Relaxed structures: Pbcn Mo2C(010) on P212121 BaSiO3(001)

4 cells of Mo2C(010) on 4 of BaSiO3(001), with [20-1] along [210]; the film is strained by +4.5% and −0.8% in the plane and −1.7% along its normal. The learned potential PET-MAD placed the film on the substrate, for up to three pairs of terminations. DFT then relaxed up to 6 Å on each side of the interface, with the rest of the substrate held and the rest of the film rigid, and the same atoms of each slab alone.

The interface (24 Ba, 32 C, 64 Mo, 72 O and 24 Si atoms), relaxed in r2SCAN+rVV10:
216
Lattice="9.1388 5.5765 0 -9.1388 5.5765 0 0 0 43.2" pbc="T T F"
O -1.097 2.272 7.101
O 3.473 2.272 7.101
O -1.097 7.848 7.101
O 3.473 7.848 7.101
Ba -3.311 3.793 7.392
Ba 1.258 3.793 7.392
Ba 5.828 3.793 7.392
Ba 1.258 9.37 7.392
O -5.672 5.154 7.888
O -1.102 5.154 7.888
O 3.467 5.154 7.888
O 8.037 5.154 7.888
Si -0.798 1.128 8.158
Si -5.368 6.704 8.158
Si -0.798 6.704 8.158
Si 3.771 6.704 8.158
O 0.84 1.173 8.539
O -3.729 6.75 8.539
O 0.84 6.75 8.539
O 5.41 6.75 8.539
O -1.443 1.515 9.668
O -6.013 7.092 9.668
O -1.443 7.092 9.668
O 3.126 7.092 9.668
Si 1.502 1.656 9.986
Si -3.067 7.233 9.986
Si 1.502 7.233 9.986
Si 6.072 7.233 9.986
O -3.364 3.227 10.175
O 1.205 3.227 10.175
O -3.364 8.803 10.175
O 1.205 8.804 10.175
Ba -5.594 4.535 10.842
Ba -1.025 4.535 10.842
Ba 3.545 4.535 10.842
Ba -1.025 10.111 10.842
O -7.98 6.241 11.191
O -3.41 6.241 11.191
O 1.159 6.241 11.191
O 5.729 6.241 11.191
O -1.158 3.43 13.225
O 3.412 3.43 13.225
O -1.158 9.006 13.225
O 3.412 9.006 13.225
Ba 1.054 1.756 13.548
Ba -3.515 7.333 13.548
Ba 1.054 7.333 13.548
Ba 5.624 7.333 13.548
O -5.74 6.024 14.136
O -1.171 6.024 14.136
O 3.398 6.024 14.136
O 7.968 6.024 14.136
Si -6.04 4.471 14.399
Si -1.471 4.471 14.399
Si 3.098 4.471 14.399
Si -1.471 10.048 14.399
O -3.093 4.358 14.768
O 1.476 4.358 14.768
O 6.045 4.358 14.768
O 1.476 9.934 14.768
O -5.378 4.007 15.857
O -0.809 4.007 15.857
O 3.761 4.007 15.857
O -0.809 9.584 15.857
Si -3.756 3.893 16.226
Si 0.814 3.893 16.226
Si 5.383 3.893 16.226
Si 0.814 9.47 16.226
O -3.456 2.341 16.489
O 1.114 2.341 16.489
O -3.456 7.917 16.489
O 1.114 7.917 16.489
Ba -1.231 1.032 17.077
Ba -5.8 6.609 17.077
Ba -1.231 6.609 17.077
Ba 3.339 6.609 17.077
O -8.012 4.935 17.4
O -3.443 4.935 17.4
O 1.127 4.935 17.4
O 5.696 4.935 17.4
O -1.025 7.694 19.434
O -5.707 7.63 19.451
Ba -3.339 3.659 19.633
Ba 1.276 9.18 19.626
O -1.148 1.93 19.692
Ba 1.212 3.661 19.688
O 3.521 7.461 19.668
Ba 5.872 3.707 19.792
O -1.101 5.036 19.811
O -5.795 5.033 20.256
O 3.443 4.842 20.428
Si -0.794 6.467 20.441
O -0.952 10.524 20.527
Si -5.419 6.545 20.594
Si 3.713 6.37 20.826
Si -0.804 0.923 20.894
O -3.796 6.524 20.933
O 0.781 6.393 20.995
O 0.749 1.268 21.393
O 5.272 6.379 21.412
O -1.505 6.746 21.898
O -3.054 3.265 22.107
O -5.989 7.058 22.086
O 1.337 8.737 22.147
O 2.924 6.678 22.28
O -1.563 1.148 22.382
Si -3.066 6.981 22.359
Si 1.342 7.161 22.388
O -3.261 8.566 22.502
Si 6.041 7.307 22.565
Si 1.648 1.357 22.782
Ba -5.37 4.097 23.072
Ba 3.687 4.131 23.222
Ba -0.822 9.651 23.162
Ba -0.886 4.367 23.274
O -3.334 5.929 23.549
O 1.356 2.745 23.555
O -7.541 5.636 23.713
O 0.541 6.704 23.684
O 5.344 7.213 24.015
C 2.91 8.919 25.575
C 0.591 4.763 25.665
Mo -3.265 5.863 25.711
C 7.503 6.052 25.681
C -4.019 7.759 25.679
Mo -2.455 2.314 25.805
Mo 1.345 2.92 25.785
Mo -7.059 5.222 25.788
Mo -0.092 6.701 25.777
Mo 3.802 7.093 25.804
Mo 4.393 4.009 26.087
Mo -0.911 9.789 26.086
Mo -4.769 4.108 26.991
Mo -0.904 4.156 27.034
C -1.694 6.192 27.008
Mo 1.517 8.286 27.05
Mo -0.241 1.282 27.092
C 2.788 3.348 27.128
Mo 2.009 5.421 27.079
Mo -5.428 6.917 27.051
C 5.189 7.587 27.138
Mo 6.107 5.554 27.244
Mo -2.563 8.174 27.156
C 0.692 10.384 27.155
C -0.55 2.728 28.622
C -5.096 5.483 28.599
C 1.754 6.867 28.616
Mo -2.676 2.581 28.71
Mo 1.581 2.851 28.742
Mo 4.141 3.905 28.741
C 6.315 4.05 28.693
Mo -7.223 5.335 28.739
Mo -2.943 5.62 28.689
Mo -0.4 6.709 28.697
Mo 3.885 7.028 28.721
Mo -0.66 9.858 28.753
Mo -0.371 1.177 30.088
Mo -4.928 3.964 30.085
C -2.822 4.097 30.149
Mo -0.715 4.244 30.085
Mo 1.916 5.363 30.099
C 4.015 5.488 30.135
Mo 6.123 5.597 30.127
Mo -5.276 7.004 30.089
Mo -2.624 8.132 30.125
C -0.526 8.258 30.126
Mo 1.576 8.377 30.091
C 1.748 1.299 30.153
Mo -2.572 2.572 31.654
Mo 1.494 2.817 31.653
Mo 4.282 3.966 31.654
C 0.603 4.785 31.651
Mo -7.142 5.36 31.654
Mo -3.075 5.605 31.653
C 7.457 6.179 31.651
Mo -0.288 6.754 31.654
Mo 3.779 6.999 31.653
C -3.967 7.573 31.651
C 2.887 8.967 31.651
Mo -0.79 9.787 31.653
Mo -0.302 1.194 33.103
C 2.887 3.391 33.082
Mo -4.872 3.982 33.103
Mo -0.777 4.192 33.1
Mo 1.983 5.376 33.103
Mo 6.078 5.586 33.1
C -1.682 6.179 33.082
Mo -5.346 6.981 33.1
C 5.172 7.573 33.082
Mo -2.587 8.165 33.103
Mo 1.508 8.375 33.1
C 0.603 10.361 33.082
Mo -2.64 2.473 34.649
Mo 1.57 2.906 34.649
Mo 4.214 3.867 34.649
Mo -7.21 5.261 34.649
Mo -3 5.694 34.649
Mo -0.356 6.655 34.649
Mo 3.854 7.089 34.649
Mo -0.715 9.877 34.649
C -0.535 2.691 34.665
C 6.319 4.085 34.665
C -5.105 5.479 34.665
C 1.749 6.873 34.665
Mo -0.225 1.019 35.804
Mo -4.795 3.808 35.804
Mo -0.841 4.359 35.805
Mo 2.06 5.202 35.804
Mo 6.013 5.753 35.805
Mo -5.411 7.147 35.805
Mo -2.51 7.99 35.804
Mo 1.443 8.541 35.805
C 1.751 1.297 36.091
C -2.818 4.085 36.091
C 4.036 5.479 36.091
C -0.533 8.267 36.091

The strained slab of Pbcn Mo2C(010) alone (32 C and 64 Mo atoms), relaxed in r2SCAN+rVV10:
96
Lattice="9.1388 5.5765 0 -9.1388 5.5765 0 0 0 24" pbc="T T F"
C 0.633 4.773 6.776
C 7.487 6.167 6.776
C -3.936 7.561 6.776
C 2.918 8.955 6.776
Mo -2.367 2.477 7.061
Mo 1.348 2.886 7.061
Mo 4.487 3.871 7.061
Mo -6.937 5.265 7.061
Mo -3.222 5.674 7.061
Mo -0.083 6.659 7.061
Mo 3.632 7.068 7.061
Mo -0.937 9.856 7.061
C 2.918 3.378 8.227
Mo 6.065 5.515 8.25
C -1.652 6.166 8.227
C 5.202 7.56 8.227
C 0.633 10.349 8.227
Mo -0.231 1.241 8.251
Mo -4.8 4.029 8.251
Mo -0.789 4.121 8.25
Mo 2.054 5.423 8.251
Mo -5.359 6.909 8.25
Mo -2.515 8.211 8.251
Mo 1.495 8.304 8.25
C -0.51 2.681 9.793
C 6.344 4.075 9.793
C -5.08 5.469 9.793
C 1.775 6.864 9.793
Mo -2.67 2.527 9.858
Mo 1.65 2.837 9.858
Mo 4.184 3.921 9.858
Mo -7.239 5.316 9.858
Mo -2.92 5.625 9.858
Mo -0.385 6.71 9.858
Mo 3.934 7.019 9.858
Mo -0.635 9.807 9.858
Mo -0.325 1.162 11.256
C 1.775 1.288 11.286
Mo -4.894 3.951 11.256
C -2.794 4.076 11.286
Mo -0.694 4.201 11.256
Mo 1.96 5.345 11.256
C 4.06 5.47 11.286
Mo 6.16 5.595 11.256
Mo -5.263 6.989 11.256
Mo -2.61 8.133 11.256
C -0.51 8.258 11.286
Mo 1.591 8.383 11.256
Mo -2.543 2.56 12.8
Mo 1.524 2.805 12.799
Mo 4.311 3.954 12.8
C 0.632 4.773 12.797
Mo -7.113 5.348 12.8
Mo -3.046 5.593 12.799
C 7.486 6.167 12.797
Mo -0.258 6.742 12.8
Mo 3.808 6.987 12.799
C -3.937 7.561 12.797
C 2.917 8.955 12.797
Mo -0.761 9.775 12.799
Mo -0.273 1.182 14.25
C 2.917 3.379 14.228
Mo -4.842 3.97 14.25
Mo -0.747 4.18 14.246
Mo 2.012 5.364 14.25
Mo 6.107 5.574 14.246
C -1.653 6.167 14.228
Mo -5.317 6.969 14.246
C 5.202 7.561 14.228
Mo -2.558 8.152 14.25
Mo 1.538 8.363 14.246
C 0.632 10.349 14.228
Mo -2.611 2.461 15.796
C -0.506 2.679 15.812
Mo 1.599 2.894 15.796
Mo 4.243 3.855 15.796
C 6.348 4.073 15.812
Mo -7.181 5.249 15.796
C -5.076 5.467 15.812
Mo -2.97 5.682 15.796
Mo -0.326 6.643 15.796
C 1.779 6.861 15.812
Mo 3.884 7.077 15.796
Mo -0.686 9.865 15.796
Mo -0.196 1.007 16.95
Mo -4.765 3.796 16.95
Mo -0.812 4.347 16.952
Mo 2.089 5.19 16.95
Mo 6.042 5.741 16.952
Mo -5.381 7.135 16.952
Mo -2.481 7.978 16.95
Mo 1.473 8.529 16.952
C 1.781 1.285 17.237
C -2.789 4.073 17.237
C 4.065 5.467 17.237
C -0.504 8.255 17.237

The interface (24 Ba, 32 C, 64 Mo, 72 O and 24 Si atoms), relaxed in r2SCAN+rVV10:
216
Lattice="9.1388 5.5765 0 -9.1388 5.5765 0 0 0 43.2" pbc="T T F"
O -1.097 2.272 7.09
O 3.473 2.272 7.09
O -1.097 7.848 7.09
O 3.473 7.848 7.09
Ba -3.311 3.793 7.38
Ba 1.258 3.793 7.38
Ba 5.828 3.793 7.38
Ba 1.258 9.37 7.38
O -5.672 5.154 7.877
O -1.102 5.154 7.877
O 3.467 5.154 7.877
O 8.037 5.154 7.877
Si -0.798 1.128 8.147
Si -5.368 6.704 8.147
Si -0.798 6.704 8.147
Si 3.771 6.704 8.147
O 0.84 1.173 8.527
O -3.729 6.75 8.527
O 0.84 6.75 8.527
O 5.41 6.75 8.527
O -1.443 1.515 9.656
O -6.013 7.092 9.656
O -1.443 7.092 9.656
O 3.126 7.092 9.656
Si 1.502 1.656 9.975
Si -3.067 7.233 9.975
Si 1.502 7.233 9.975
Si 6.072 7.233 9.975
O -3.364 3.227 10.164
O 1.205 3.227 10.164
O -3.364 8.803 10.164
O 1.205 8.804 10.164
Ba -5.594 4.535 10.83
Ba -1.025 4.535 10.83
Ba 3.545 4.535 10.83
Ba -1.025 10.111 10.83
O -7.98 6.241 11.18
O -3.41 6.241 11.18
O 1.159 6.241 11.18
O 5.729 6.241 11.18
O -1.158 3.43 13.214
O 3.412 3.43 13.214
O -1.158 9.006 13.214
O 3.412 9.006 13.214
Ba 1.054 1.756 13.537
Ba -3.515 7.333 13.537
Ba 1.054 7.333 13.537
Ba 5.624 7.333 13.537
O -5.74 6.024 14.125
O -1.171 6.024 14.125
O 3.398 6.024 14.125
O 7.968 6.024 14.125
Si -6.04 4.471 14.388
Si -1.471 4.471 14.388
Si 3.098 4.471 14.388
Si -1.471 10.048 14.388
O -3.093 4.358 14.757
O 1.476 4.358 14.757
O 6.045 4.358 14.757
O 1.476 9.934 14.757
O -5.378 4.007 15.846
O -0.809 4.007 15.846
O 3.761 4.007 15.846
O -0.809 9.584 15.846
Si -3.756 3.893 16.215
Si 0.814 3.893 16.215
Si 5.383 3.893 16.215
Si 0.814 9.47 16.215
O -3.456 2.341 16.478
O 1.114 2.341 16.478
O -3.456 7.917 16.478
O 1.114 7.917 16.478
Ba -1.231 1.032 17.066
Ba -5.8 6.609 17.066
Ba -1.231 6.609 17.066
Ba 3.339 6.609 17.066
O -8.012 4.935 17.389
O -3.443 4.935 17.389
O 1.127 4.935 17.389
O 5.696 4.935 17.389
O -1.09 2.071 19.449
O 3.526 2.151 19.439
O 3.345 7.596 19.618
Ba 1.178 9.312 19.646
Ba 5.817 3.631 19.676
Ba -3.365 3.719 19.663
Ba 1.283 3.699 19.735
O -1.023 7.532 19.665
O -5.685 5.071 19.782
O 7.863 5.047 20.242
O -1.127 4.915 20.348
Si -5.379 6.49 20.436
O 3.582 5.05 20.475
Si -0.851 0.965 20.586
Si -0.857 6.427 20.807
Si 3.727 6.607 20.814
O 0.761 0.884 20.954
O -3.795 6.409 20.968
O 5.291 6.979 21.262
O 0.684 6.372 21.463
O -6.08 6.749 21.9
O -1.449 1.484 22.059
O 1.317 8.896 22.143
O -1.656 6.717 22.259
O 3.005 6.888 22.317
O -3.351 8.69 22.271
Si 1.494 1.397 22.363
O 1.282 2.988 22.42
Si -3.267 7.104 22.411
Si 1.442 7.364 22.557
Si 6.156 7.04 22.672
Ba -0.898 4.115 23.054
Ba 3.59 4.187 23.086
Ba -5.483 4.33 23.252
Ba -0.929 9.696 23.282
O -3.203 2.874 23.427
O 5.969 5.717 23.564
O -7.929 6.02 23.615
O -3.999 6.449 23.674
O 0.913 7.207 24.087
Mo 6.419 5.823 25.623
Mo -0.517 6.71 25.648
Mo -3.073 2.683 25.733
C 1.79 4.171 25.672
Mo -7.682 5.442 25.719
Mo -4.578 7.027 25.71
C 3.972 8.35 25.67
C 8.409 5.467 25.822
Mo 1.998 8.381 25.788
C -2.45 7.072 25.887
Mo -0.202 4.233 26.012
Mo 3.773 4.032 26.057
C -6.196 6.271 26.961
Mo -0.741 1.477 27.183
Mo 2.004 2.563 27.208
C -1.74 3.402 27.195
Mo -5.305 4.351 27.169
C 5.297 4.992 27.17
Mo -2.553 5.43 27.203
C 0.618 7.545 27.156
Mo 4.329 6.932 27.272
Mo -3.099 8.504 27.28
Mo -0.154 9.62 27.272
Mo 1.572 5.587 27.368
Mo -7.568 5.645 28.632
Mo -4.842 6.86 28.629
Mo 2.016 8.226 28.639
C 0.635 2.028 28.687
Mo -3.081 2.912 28.704
Mo -0.267 4.005 28.725
Mo 3.856 4.343 28.694
C -3.95 4.906 28.679
Mo 6.626 5.438 28.714
C 2.952 6.3 28.723
Mo -0.762 7.071 28.671
C -1.626 9.047 28.661
Mo -0.682 1.498 30.2
Mo 1.982 2.644 30.182
C 4.071 2.77 30.174
Mo -5.268 4.302 30.189
Mo -2.589 5.431 30.192
C -0.501 5.564 30.186
Mo 1.596 5.697 30.217
Mo 4.275 6.83 30.22
C 6.368 6.963 30.204
Mo -2.971 8.469 30.204
Mo -0.296 9.601 30.216
C 1.79 9.736 30.176
Mo -2.979 2.914 31.649
Mo -0.296 4.022 31.65
Mo 3.875 4.308 31.649
Mo 6.558 5.416 31.65
Mo -7.549 5.703 31.649
Mo -4.865 6.81 31.65
Mo -0.695 7.097 31.649
Mo 1.989 8.204 31.65
C 1.788 4.166 31.679
C 8.643 5.56 31.679
C -2.781 6.955 31.679
C 4.073 8.349 31.679
Mo -0.748 1.507 33.175
Mo 2.032 2.642 33.172
C -1.64 3.471 33.156
Mo -5.317 4.296 33.175
C 5.214 4.865 33.156
Mo -2.537 5.431 33.172
Mo 1.537 5.69 33.175
C -6.209 6.259 33.156
Mo 4.317 6.825 33.172
C 0.645 7.653 33.156
Mo -3.032 8.478 33.175
Mo -0.253 9.613 33.172
Mo -3.046 2.891 34.604
Mo -0.232 4.043 34.608
Mo 3.808 4.285 34.604
Mo 6.622 5.437 34.608
Mo -7.615 5.679 34.604
Mo -4.802 6.831 34.608
Mo -0.761 7.074 34.604
Mo 2.052 8.226 34.608
C 0.645 2.074 34.679
C -3.924 4.862 34.679
C 2.93 6.257 34.679
C -1.64 9.045 34.679
Mo -0.79 1.289 35.977
Mo 2.083 2.864 35.974
Mo -5.36 4.077 35.977
Mo 1.494 5.471 35.977
Mo -2.487 5.652 35.974
Mo 4.367 7.046 35.974
Mo -3.075 8.259 35.977
Mo -0.202 9.834 35.974
C 4.073 2.769 36.118
C -0.496 5.558 36.118
C 6.358 6.952 36.118
C 1.788 9.74 36.118

The strained slab of Pbcn Mo2C(010) alone (32 C and 64 Mo atoms), relaxed in r2SCAN+rVV10:
96
Lattice="9.1388 5.5765 0 -9.1388 5.5765 0 0 0 24" pbc="T T F"
C 1.766 4.198 6.763
C 8.621 5.592 6.763
C -2.803 6.986 6.763
C 4.051 8.38 6.763
Mo -3.102 2.663 6.89
Mo 3.752 4.057 6.89
Mo -0.22 4.338 6.89
Mo -7.671 5.451 6.89
Mo 6.634 5.732 6.89
Mo -0.817 6.845 6.89
Mo -4.789 7.126 6.89
Mo 2.065 8.52 6.89
C -1.66 3.5 8.197
C 5.194 4.894 8.197
C -6.23 6.288 8.196
C 0.624 7.683 8.197
Mo -0.792 1.519 8.307
Mo 2.04 2.693 8.307
Mo -5.361 4.307 8.307
Mo -2.53 5.482 8.307
Mo 1.493 5.701 8.307
Mo 4.325 6.876 8.307
Mo -3.076 8.489 8.307
Mo -0.245 9.664 8.307
C 0.624 2.106 9.748
Mo -3.048 2.937 9.736
Mo -0.273 4.064 9.737
Mo 3.806 4.331 9.736
C -3.945 4.894 9.748
Mo 6.581 5.458 9.737
Mo -7.617 5.725 9.736
C 2.909 6.288 9.748
Mo -4.842 6.852 9.737
Mo -0.763 7.119 9.736
Mo 2.012 8.246 9.737
C -1.661 9.077 9.748
Mo -0.713 1.54 11.266
Mo 1.96 2.673 11.265
C 4.051 2.803 11.252
Mo -5.282 4.329 11.266
Mo -2.609 5.461 11.265
C -0.518 5.591 11.252
Mo 1.572 5.723 11.266
Mo 4.245 6.855 11.265
C 6.336 6.985 11.252
Mo -2.997 8.511 11.266
Mo -0.324 9.643 11.265
C 1.766 9.773 11.252
Mo -3.002 2.947 12.713
Mo -0.318 4.054 12.714
C 1.766 4.199 12.743
Mo 3.852 4.341 12.713
Mo 6.536 5.448 12.714
C 8.62 5.593 12.743
Mo -7.571 5.735 12.713
Mo -4.888 6.842 12.714
C -2.803 6.987 12.743
Mo -0.717 7.129 12.713
Mo 1.967 8.236 12.714
C 4.051 8.381 12.743
Mo -0.77 1.54 14.239
Mo 2.01 2.675 14.236
C -1.662 3.503 14.221
Mo -5.339 4.328 14.239
C 5.192 4.897 14.221
Mo -2.56 5.463 14.236
Mo 1.515 5.722 14.239
C -6.232 6.292 14.221
Mo 4.294 6.857 14.236
C 0.623 7.686 14.221
Mo -3.054 8.51 14.239
Mo -0.275 9.645 14.236
C 0.623 2.106 15.743
Mo -3.068 2.923 15.668
Mo -0.255 4.075 15.672
Mo 3.786 4.318 15.668
C -3.947 4.895 15.743
Mo 6.599 5.47 15.672
Mo -7.638 5.712 15.668
C 2.908 6.289 15.743
Mo -4.824 6.864 15.672
Mo -0.784 7.106 15.668
Mo 2.03 8.258 15.672
C -1.662 9.077 15.743
Mo -0.813 1.321 17.042
Mo 2.06 2.896 17.039
Mo -5.382 4.109 17.042
Mo 1.472 5.503 17.042
Mo -2.509 5.684 17.039
Mo 4.345 7.078 17.039
Mo -3.097 8.291 17.042
Mo -0.224 9.867 17.039
C 4.051 2.801 17.182
C -0.519 5.59 17.182
C 6.335 6.984 17.182
C 1.766 9.772 17.182
